Relaxed structures: Fm-3m LaSb(100) on P42/nmc HgI2(001)

1 cell of LaSb(100) on 1 of HgI2(001), with [01-1] along [100]; the film is strained by −4.8% and −4.8% in the plane and +0.5% along its normal. The learned potential PET-MAD placed the film on the substrate, for up to three pairs of terminations. DFT then relaxed up to 6 Å on each side of the interface, with the rest of the substrate held and the rest of the film rigid, and the same atoms of each slab alone.

The interface (4 Hg, 8 I, 4 La and 4 Sb atoms), relaxed in r2SCAN+rVV10:
20
Lattice="4.4026 0 0 0 4.4026 0 0 0 50.4" pbc="T T F"
I 2.215 4.402 7.676
Hg 0.015 4.395 9.448
I 0.012 2.2 11.213
I 2.201 0 13.86
Hg 2.201 2.201 15.63
I 0 2.201 17.4
I 2.201 0 20.146
Hg 0 0 21.916
I 0 2.201 23.686
I 2.238 4.397 26.466
Hg 3.679 2.195 27.695
I 0.968 2.199 29.925
La 0.424 4.399 32.597
Sb 2.617 2.197 32.865
Sb 0.348 4.398 35.992
La 2.547 2.196 36.061
Sb 2.539 2.197 39.326
La 0.338 4.397 39.34
La 2.54 2.203 42.528
Sb 0.337 0.001 42.688

The slab of P42/nmc HgI2(001) alone (4 Hg and 8 I atoms), relaxed in r2SCAN+rVV10:
12
Lattice="4.4026 0 0 0 4.4026 0 0 0 35.84" pbc="T T F"
I 2.215 4.402 6.821
Hg 0.015 4.395 8.592
I 0.012 2.2 10.357
I 2.201 0 13.004
Hg 2.201 2.201 14.774
I 0 2.201 16.544
I 2.201 0 19.29
Hg 0 0 21.06
I 0 2.201 22.83
I 2.174 4.391 25.482
Hg 2.241 2.176 27.248
I 0.022 2.232 29.019

The strained slab of Fm-3m LaSb(100) alone (4 La and 4 Sb atoms), relaxed in r2SCAN+rVV10:
8
Lattice="4.4026 0 0 0 4.4026 0 0 0 23.04" pbc="T T F"
Sb 2.609 2.198 6.518
La 0.407 4.399 6.632
La 2.609 2.192 9.834
Sb 0.408 4.394 9.873
Sb 2.613 2.185 13.147
La 0.412 4.385 13.161
La 2.614 2.191 16.348
Sb 0.411 4.392 16.509
